Relaxed surfaces of Ca3Fe3SbSi2O14 (P321)

Miller indices refer to the conventional cell with roughly a = 8.1 Å, c = 5.1 Å. A slab's termination, or an adsorbate's site, needn't be the most stable one. Unless it was free, the lattice is the bulk crystal's, which may come from another functional.

A (30-31) slab (15 Ca, 15 Fe, 70 O, 5 Sb and 10 Si atoms, net moment 24.9 μB), relaxed in r2SCAN+U with the first 50 atoms held:
115
Lattice="8.1255 0 0 4.0627 16.7799 0 0 0 27.2663" pbc="T T F"
O 5.554 0.355 11.509
Sb 4.063 1.659 11.504
Ca 7.53 1.659 11.504
O 5.554 2.962 11.498
O 3.795 5.853 11.715
O 8.81 10.99 11.769
O 2.839 0.16 11.931
O 8.932 5.297 11.985
O 8.125 8.349 12.011
Fe 9.141 15.396 12.037
Ca 6.392 12.57 12.101
O 10.697 14.303 12.1
Si 4.063 14.904 12.455
Fe 2.031 3.963 12.568
Si 8.125 9.803 12.682
O 6.634 10.404 13.037
Ca 10.454 12.137 13.036
Fe 5.079 9.311 13.1
O 4.063 16.358 13.126
O 0.807 2.63 13.152
O 2.839 7.767 13.206
O 3.795 2.074 13.422
O 4.748 13.717 13.368
O 5.554 4.964 13.638
Sb 4.063 6.268 13.633
Ca 7.53 6.268 13.633
O 5.554 7.572 13.628
O 3.795 10.463 13.844
O 8.81 15.599 13.898
O 2.839 4.77 14.06
O 8.932 9.906 14.114
O 8.125 12.959 14.14
Ca 2.329 0.399 14.23
O 6.634 2.133 14.229
Fe 5.079 3.225 14.166
Si 8.125 2.734 14.584
Fe 10.156 8.573 14.698
Si 8.125 14.412 14.811
Fe 5.079 13.921 15.23
O 6.634 15.013 15.166
Ca 10.454 16.747 15.166
O 8.125 4.187 15.256
O 8.932 7.24 15.282
O 10.965 12.376 15.336
O 0.685 1.547 15.498
O 3.795 6.683 15.551
O 5.554 9.574 15.768
Sb 4.063 10.878 15.763
Ca 7.53 10.878 15.763
O 5.554 12.182 15.757
O 0.958 1.33 7.474
Si 0.171 0.358 8.439
O 6.688 0.626 8.507
O 4.653 15.571 8.606
Ca 1.884 2.638 8.957
O 5.223 9.663 8.989
O 7.491 15.569 9.098
O 8.004 9.668 9.243
Fe 9.203 16.727 9.184
O 9.668 12.412 9.282
O 6.717 12.727 9.539
Ca 3.788 13.606 9.484
O 9.863 14.94 9.54
O 3.946 1.406 9.569
O 8.776 6.46 9.642
Sb 8.256 13.779 9.555
Ca 6.699 8.082 9.945
Fe 9.279 10.692 9.871
O 0.805 0.848 9.982
O 8.26 3.704 10.018
O 2.691 9.608 9.976
Si 4.275 10.087 10.225
Fe 5.978 16.074 10.199
Si 8.194 5.226 10.478
O 6.624 5.757 10.824
O 4.277 11.582 10.86
Ca 2.085 7.549 10.982
O 2.918 3.236 11.109
O 4.994 14.731 11.131
Fe 5.211 4.725 11.342
O 4.778 8.923 11.329
O 8.013 14.06 11.471
Fe 5.242 7.805 15.826
O 4.98 3.524 16.041
O 3.971 15.31 15.952
Ca 2.113 5.072 16.216
O 2.912 9.308 16.168
O 9.07 14.594 16.152
O 6.632 6.775 16.431
O 4.31 0.888 16.46
Si 8.193 7.31 16.78
Si 4.258 2.411 17.033
Fe 10.065 13.21 17.023
O 2.71 2.976 17.147
Ca 6.899 4.522 17.227
Fe 1.218 1.855 17.335
O 8.275 8.808 17.291
O 8.976 11.657 17.282
O 8.75 6.041 17.604
O 3.972 11.103 17.709
Sb 4.284 15.446 17.846
Ca 7.818 15.603 17.798
O 5.878 14.338 17.943
O 1.509 0.133 18.04
O 7.967 2.758 18.138
Fe 5.193 12.504 18.088
O 3.466 13.679 18.146
Ca 10.048 9.854 18.298
O 10.838 16.441 18.287
O 5.026 2.591 18.452
Fe 6.568 1.526 18.584
O 6.748 11.83 18.729
O 8.744 13.707 18.672
Si 8.355 12.132 18.826
O 9.142 11.171 19.798

A (10-10) slab (6 Ca, 6 Fe, 28 O, 2 Sb and 4 Si atoms, net moment 10 μB), relaxed in r2SCAN+U with the first 28 atoms held:
46
Lattice="5.0777 0 0 0 8.1255 0 0 0 29.4017" pbc="T T F"
O 1.181 2.571 9.381
Ca 0 0.595 9.933
Sb 0 4.063 9.933
Fe 2.539 6.095 9.933
O 3.896 2.571 10.484
O 3.896 5.286 10.949
O 1.574 7.319 11.022
O 1.181 4.331 11.5
Fe 2.539 3.047 11.693
O 1.574 1.492 12.208
Si 2.268 0 12.278
O 3.869 0 12.278
Ca 0 5.797 12.936
O 3.504 3.378 13.297
O 1.574 7.44 13.605
Ca 0 1.734 13.967
O 1.209 4.063 14.624
Si 2.81 4.063 14.624
O 3.504 5.554 14.694
Fe 2.539 7.109 15.21
O 3.896 0.268 15.402
O 3.504 3.256 15.881
O 1.181 1.223 15.954
O 1.181 6.634 16.418
Sb 0 0 16.97
Fe 2.539 2.032 16.97
Ca 0 4.658 16.97
O 3.896 6.634 17.521
O 3.049 7.017 6.394
Ca 4.993 6.258 7.217
O 3.276 1.37 7.548
Si 2.645 7.966 7.6
O 1.097 7.994 8.022
O 3.926 4.262 8.339
Fe 2.777 2.805 8.495
O 1.19 5.25 8.934
O 3.535 7.32 8.902
O 3.884 1.183 17.972
O 1.545 3.258 18.003
Fe 2.303 6.867 18.416
O 1.159 0.202 18.559
O 3.986 3.93 18.881
Si 2.438 3.902 19.304
O 1.806 5.43 19.366
Ca 0.086 2.196 19.693
O 2.04 2.947 20.508

A (10-10) slab with H added as an adsorbate (6 Ca, 6 Fe, 1 H, 28 O, 2 Sb and 4 Si atoms, net moment 11 μB), relaxed in r2SCAN+U with the first 14 atoms held:
47
Lattice="5.0777 0 0 0 8.1255 0 0 0 29.4017" pbc="T T F"
O 3.049 7.017 6.394
Ca 4.993 6.258 7.217
O 3.276 1.37 7.548
Si 2.645 7.966 7.6
O 1.097 7.994 8.022
O 3.926 4.262 8.339
Fe 2.777 2.805 8.495
O 1.19 5.25 8.934
O 3.535 7.32 8.902
O 1.181 2.571 9.381
Ca 0 0.595 9.933
Sb 0 4.063 9.933
Fe 2.539 6.095 9.933
O 3.896 2.571 10.484
O 3.909 5.287 10.936
O 1.621 7.302 11.115
O 1.173 4.272 11.516
Fe 2.511 3.001 11.765
O 1.6 1.45 12.382
Si 2.254 8.057 12.426
O 3.856 8.076 12.552
Ca 5.047 5.677 12.989
O 3.601 3.499 13.22
O 1.542 7.319 13.72
Ca 4.962 1.533 14.117
O 1.273 4.028 14.553
Si 2.872 3.968 14.625
O 3.534 5.452 14.947
Fe 2.461 7.016 15.368
O 3.554 2.937 15.686
O 3.83 0.048 15.908
O 1.249 1.144 15.962
Ca 0.212 4.359 16.614
O 1.108 6.558 16.6
Fe 2.666 1.87 17.13
Sb 0.201 0.075 17.263
O 4.336 1.599 18.012
O 1.88 3.432 17.991
O 1.685 0.569 18.491
O 4.29 4.525 18.6
H 4.561 6.067 18.667
O 4.42 7.078 18.699
Si 2.833 4.123 19.214
Fe 2.489 7.133 19.24
Ca 0.242 2.708 19.723
O 2.009 5.414 19.737
O 3.05 2.973 20.304

A (10-10) slab with H added as an adsorbate (6 Ca, 6 Fe, 1 H, 28 O, 2 Sb and 4 Si atoms, net moment 9 μB), relaxed in r2SCAN+U with the first 14 atoms held:
47
Lattice="5.0777 0 0 0 8.1255 0 0 0 29.4017" pbc="T T F"
O 3.049 7.017 6.394
Ca 4.993 6.258 7.217
O 3.276 1.37 7.548
Si 2.645 7.966 7.6
O 1.097 7.994 8.022
O 3.926 4.262 8.339
Fe 2.777 2.805 8.495
O 1.19 5.25 8.934
O 3.535 7.32 8.902
O 1.181 2.571 9.381
Ca 0 0.595 9.933
Sb 0 4.063 9.933
Fe 2.539 6.095 9.933
O 3.896 2.571 10.484
O 3.871 5.243 10.94
O 1.558 7.224 11.182
O 1.168 4.294 11.527
Fe 2.539 3.037 11.744
O 1.604 1.472 12.239
O 3.893 8.045 12.262
Si 2.301 8.114 12.367
Ca 0.047 6.041 12.732
O 3.648 3.223 13.246
O 1.663 7.557 13.795
Ca 0.228 1.831 14.26
O 3.627 5.517 14.441
Si 3.064 3.982 14.571
O 1.475 3.877 14.76
Fe 2.782 6.978 15.273
O 4 0.282 15.484
O 3.884 3.242 15.768
O 1.448 6.724 16.625
O 0.905 1.496 16.734
Fe 2.825 2.025 16.843
Ca 0.361 4.51 16.861
O 3.935 6.356 17.185
Sb 5.047 7.976 17.155
O 2.073 3.553 18.082
O 3.547 0.669 18.214
Fe 2.545 7.049 18.465
O 0.902 7.906 18.9
O 4.532 3.796 18.96
Ca 0.728 2.059 19.254
Si 3.009 4.133 19.276
O 2.682 5.656 19.683
O 2.446 3.166 20.578
H 2.31 3.682 21.375

A (10-10) slab with H added as an adsorbate (6 Ca, 6 Fe, 1 H, 28 O, 2 Sb and 4 Si atoms, net moment 11 μB), relaxed in r2SCAN+U with the first 14 atoms held:
47
Lattice="5.0777 0 0 0 8.1255 0 0 0 29.4017" pbc="T T F"
O 3.049 7.017 6.394
Ca 4.993 6.258 7.217
O 3.276 1.37 7.548
Si 2.645 7.966 7.6
O 1.097 7.994 8.022
O 3.926 4.262 8.339
Fe 2.777 2.805 8.495
O 1.19 5.25 8.934
O 3.535 7.32 8.902
O 1.181 2.571 9.381
Ca 0 0.595 9.933
Sb 0 4.063 9.933
Fe 2.539 6.095 9.933
O 3.896 2.571 10.484
O 3.855 5.227 10.96
O 1.569 7.272 11.101
O 1.153 4.295 11.538
Fe 2.557 3.08 11.769
O 1.635 1.49 12.252
Si 2.297 8.11 12.316
O 3.899 8.058 12.312
Ca 0.003 5.917 12.867
O 3.599 3.358 13.312
O 1.626 7.458 13.669
Ca 0.116 1.735 14.144
O 1.347 3.976 14.724
Si 2.947 4.006 14.678
O 3.624 5.508 14.76
Fe 2.659 7.104 15.227
O 4.056 0.17 15.549
O 3.686 3.145 15.867
O 1.321 1.208 16.08
O 1.344 6.606 16.434
Ca 0.222 4.63 16.786
Fe 2.695 2.004 17.088
Sb 0.182 8.067 17.129
O 4.234 6.566 17.847
O 4.125 1.28 18.062
O 1.865 3.419 18.098
O 1.419 0.298 18.636
Fe 2.659 6.972 18.879
O 4.26 4.006 19.227
Si 2.568 3.947 19.526
H 4.662 4.838 19.521
Ca 0.367 1.971 19.816
O 2.069 5.436 19.815
O 2.273 2.803 20.582

A (10-10) slab with H added as an adsorbate (6 Ca, 6 Fe, 1 H, 28 O, 2 Sb and 4 Si atoms, net moment 11 μB), relaxed in r2SCAN+U with the first 14 atoms held:
47
Lattice="5.0777 0 0 0 8.1255 0 0 0 29.4017" pbc="T T F"
O 3.049 7.017 6.394
Ca 4.993 6.258 7.217
O 3.276 1.37 7.548
Si 2.645 7.966 7.6
O 1.097 7.994 8.022
O 3.926 4.262 8.339
Fe 2.777 2.805 8.495
O 1.19 5.25 8.934
O 3.535 7.32 8.902
O 1.181 2.571 9.381
Ca 0 0.595 9.933
Sb 0 4.063 9.933
Fe 2.539 6.095 9.933
O 3.896 2.571 10.484
O 3.884 5.261 10.94
O 1.575 7.23 11.157
O 1.156 4.281 11.529
Fe 2.512 3.018 11.735
O 1.595 1.45 12.259
Si 2.28 8.079 12.385
O 3.884 8.067 12.383
Ca 0.005 5.907 12.862
O 3.588 3.345 13.236
O 1.595 7.466 13.752
Ca 0.043 1.681 14.111
Si 2.909 3.994 14.581
O 1.315 3.91 14.661
O 3.543 5.507 14.662
Fe 2.583 6.998 15.369
O 3.776 0.335 15.601
O 3.664 3.132 15.758
O 1.068 1.194 16.214
O 1.087 6.57 16.403
Fe 2.695 1.887 16.822
Ca 0.146 4.526 16.795
Sb 5.013 7.981 17.159
O 3.738 6.516 17.44
O 1.869 3.252 17.998
O 3.843 1.134 18.144
O 4.364 3.878 18.801
Fe 2.375 6.708 18.838
O 1.04 8.106 18.788
Si 2.835 3.826 19.223
Ca 0.373 2.106 19.508
H 2.889 1.694 19.796
O 2.219 5.131 19.883
O 2.666 2.493 20.313

A (10-10) slab with H added as an adsorbate (6 Ca, 6 Fe, 1 H, 28 O, 2 Sb and 4 Si atoms, net moment 11 μB), relaxed in r2SCAN+U with the first 14 atoms held:
47
Lattice="5.0777 0 0 0 8.1255 0 0 0 29.4017" pbc="T T F"
O 3.049 7.017 6.394
Ca 4.993 6.258 7.217
O 3.276 1.37 7.548
Si 2.645 7.966 7.6
O 1.097 7.994 8.022
O 3.926 4.262 8.339
Fe 2.777 2.805 8.495
O 1.19 5.25 8.934
O 3.535 7.32 8.902
O 1.181 2.571 9.381
Ca 0 0.595 9.933
Sb 0 4.063 9.933
Fe 2.539 6.095 9.933
O 3.896 2.571 10.484
O 3.859 5.23 10.956
O 1.558 7.238 11.136
O 1.152 4.293 11.538
Fe 2.547 3.066 11.754
O 1.621 1.477 12.22
Si 2.298 8.106 12.327
O 3.897 8.052 12.289
Ca 0.011 5.964 12.829
O 3.601 3.303 13.295
O 1.633 7.503 13.711
Ca 0.148 1.758 14.138
Si 2.954 3.991 14.637
O 1.362 3.902 14.728
O 3.597 5.504 14.665
Fe 2.668 7.056 15.261
O 4.009 0.223 15.513
O 3.721 3.162 15.844
O 1.224 1.234 16.188
O 1.312 6.598 16.448
Ca 0.16 4.61 16.916
Fe 2.697 2.05 16.99
Sb 0.101 8.014 17.107
O 4.061 6.505 17.605
O 3.806 1.016 18.126
O 1.807 3.365 18.064
Fe 2.731 7.312 18.725
O 1.087 0.152 18.796
O 4.234 3.93 19.024
Si 2.681 3.892 19.397
O 2.143 5.503 19.625
Ca 0.301 2.117 19.715
H 1.263 5.53 20.022
O 2.181 2.973 20.589

A (10-10) slab with H added as an adsorbate (6 Ca, 6 Fe, 1 H, 28 O, 2 Sb and 4 Si atoms, net moment 9 μB), relaxed in r2SCAN+U with the first 14 atoms held:
47
Lattice="5.0777 0 0 0 8.1255 0 0 0 29.4017" pbc="T T F"
O 3.049 7.017 6.394
Ca 4.993 6.258 7.217
O 3.276 1.37 7.548
Si 2.645 7.966 7.6
O 1.097 7.994 8.022
O 3.926 4.262 8.339
Fe 2.777 2.805 8.495
O 1.19 5.25 8.934
O 3.535 7.32 8.902
O 1.181 2.571 9.381
Ca 0 0.595 9.933
Sb 0 4.063 9.933
Fe 2.539 6.095 9.933
O 3.896 2.571 10.484
O 3.853 5.225 10.954
O 1.558 7.278 11.1
O 1.166 4.298 11.537
Fe 2.578 3.09 11.791
O 1.638 1.504 12.259
Si 2.249 8.102 12.35
O 3.85 8.021 12.4
Ca 5.057 5.945 12.838
O 3.684 3.335 13.3
O 1.508 7.482 13.682
Ca 0.228 1.705 14.186
Si 3.134 4.017 14.695
O 3.81 5.494 14.777
O 1.546 3.899 14.867
Fe 2.736 7.187 15.156
O 4.154 0.266 15.757
O 3.951 3.11 15.826
O 1.487 1.125 16.182
O 1.649 6.564 16.806
Fe 3.018 1.898 16.943
Ca 0.4 4.517 16.873
Sb 0.319 8.067 17.236
O 4.377 6.53 17.914
O 2.145 3.25 18.075
O 4.266 1.214 18.213
Fe 2.653 6.814 18.447
O 1.522 0.111 18.848
O 4.56 3.981 19.138
Si 3.003 3.742 19.413
O 2.241 5.31 19.65
Ca 0.608 2.077 19.822
H 1.285 5.183 19.81
O 2.563 2.826 20.624

A (10-10) slab with H added as an adsorbate (6 Ca, 6 Fe, 1 H, 28 O, 2 Sb and 4 Si atoms, net moment 11 μB), relaxed in r2SCAN+U with the first 14 atoms held:
47
Lattice="5.0777 0 0 0 8.1255 0 0 0 29.4017" pbc="T T F"
O 3.049 7.017 6.394
Ca 4.993 6.258 7.217
O 3.276 1.37 7.548
Si 2.645 7.966 7.6
O 1.097 7.994 8.022
O 3.926 4.262 8.339
Fe 2.777 2.805 8.495
O 1.19 5.25 8.934
O 3.535 7.32 8.902
O 1.181 2.571 9.381
Ca 0 0.595 9.933
Sb 0 4.063 9.933
Fe 2.539 6.095 9.933
O 3.896 2.571 10.484
O 3.849 5.219 10.958
O 1.554 7.254 11.126
O 1.153 4.293 11.541
Fe 2.571 3.09 11.769
O 1.657 1.493 12.247
O 3.909 8.039 12.239
Si 2.314 8.112 12.314
Ca 0.02 5.995 12.804
O 3.632 3.344 13.303
O 1.672 7.489 13.701
Ca 0.224 1.835 14.176
Si 3.019 4.04 14.659
O 3.648 5.554 14.664
O 1.428 3.939 14.794
Fe 2.73 7.127 15.244
O 4.15 0.2 15.479
O 3.814 3.213 15.846
O 1.393 1.188 16.127
O 1.52 6.632 16.6
Fe 2.79 2.08 16.99
Ca 0.269 4.614 16.976
Sb 0.195 8.069 17.121
O 4.207 6.527 17.624
O 4.062 1.214 18.03
O 1.915 3.358 18.103
Fe 2.624 6.985 18.554
O 1.236 0.155 18.781
O 4.34 3.975 19.123
Si 2.787 3.813 19.47
Ca 0.382 2.07 19.764
O 2.148 5.368 19.781
H 1.223 5.326 20.062
O 2.346 2.797 20.601

A (10-10) slab with H added as an adsorbate (6 Ca, 6 Fe, 1 H, 28 O, 2 Sb and 4 Si atoms, net moment 11 μB), relaxed in r2SCAN+U with the first 14 atoms held:
47
Lattice="5.0777 0 0 0 8.1255 0 0 0 29.4017" pbc="T T F"
O 3.049 7.017 6.394
Ca 4.993 6.258 7.217
O 3.276 1.37 7.548
Si 2.645 7.966 7.6
O 1.097 7.994 8.022
O 3.926 4.262 8.339
Fe 2.777 2.805 8.495
O 1.19 5.25 8.934
O 3.535 7.32 8.902
O 1.181 2.571 9.381
Ca 0 0.595 9.933
Sb 0 4.063 9.933
Fe 2.539 6.095 9.933
O 3.896 2.571 10.484
O 3.858 5.231 10.955
O 1.554 7.219 11.146
O 1.143 4.287 11.54
Fe 2.527 3.048 11.736
O 1.584 1.468 12.181
Si 2.278 8.106 12.336
O 3.879 8.069 12.307
Ca 0.012 5.955 12.839
O 3.549 3.264 13.298
O 1.598 7.536 13.723
Ca 0.101 1.719 14.093
Si 2.891 3.997 14.61
O 3.525 5.513 14.58
O 1.296 3.916 14.702
Fe 2.621 7.027 15.291
O 3.852 0.325 15.519
O 3.631 3.218 15.858
O 1.107 1.259 16.207
O 1.148 6.587 16.343
Fe 2.682 1.963 16.918
Ca 0.149 4.566 16.885
Sb 5.059 7.992 17.074
O 3.839 6.494 17.401
O 3.818 1.055 18.106
O 1.81 3.259 18.143
O 1.044 0.018 18.725
Fe 2.53 6.935 18.779
O 4.274 3.822 18.94
Si 2.737 3.959 19.324
Ca 0.32 2.017 19.499
O 2.231 5.38 19.822
O 2.357 2.873 20.617
H 2.321 3.369 21.44

A (10-10) slab (6 Ca, 6 Fe, 28 O, 2 Sb and 4 Si atoms, net moment 10 μB), relaxed in r2SCAN+U with the first 14 atoms held:
46
Lattice="5.0777 0 0 0 8.1255 0 0 0 29.4017" pbc="T T F"
O 3.049 7.017 6.394
Ca 4.993 6.258 7.217
O 3.276 1.37 7.548
Si 2.645 7.966 7.6
O 1.097 7.994 8.022
O 3.926 4.262 8.339
Fe 2.777 2.805 8.495
O 1.19 5.25 8.934
O 3.535 7.32 8.902
O 1.181 2.571 9.381
Ca 0 0.595 9.933
Sb 0 4.063 9.933
Fe 2.539 6.095 9.933
O 3.896 2.571 10.484
O 3.848 5.218 10.958
O 1.565 7.277 11.111
O 1.15 4.292 11.543
Fe 2.584 3.109 11.777
O 3.929 8.031 12.23
O 1.698 1.501 12.294
Si 2.334 8.106 12.311
Ca 0.012 5.961 12.843
O 3.653 3.444 13.292
O 1.71 7.428 13.682
Ca 0.231 1.899 14.166
Si 3.007 4.067 14.674
O 1.412 3.983 14.75
O 3.662 5.571 14.778
Fe 2.747 7.196 15.244
O 4.257 0.162 15.428
O 3.785 3.177 15.823
O 1.531 1.13 16.025
O 1.6 6.635 16.681
Ca 0.195 4.646 16.987
Sb 0.259 0.024 17.089
Fe 2.79 2.114 17.069
O 4.252 6.652 17.701
O 4.158 1.258 18.005
O 1.797 3.361 18.048
Fe 2.57 6.901 18.48
O 1.44 0.286 18.662
O 4.234 3.924 18.897
Si 2.702 3.962 19.38
O 2.143 5.498 19.522
Ca 0.357 2.223 19.766
O 2.302 2.971 20.553
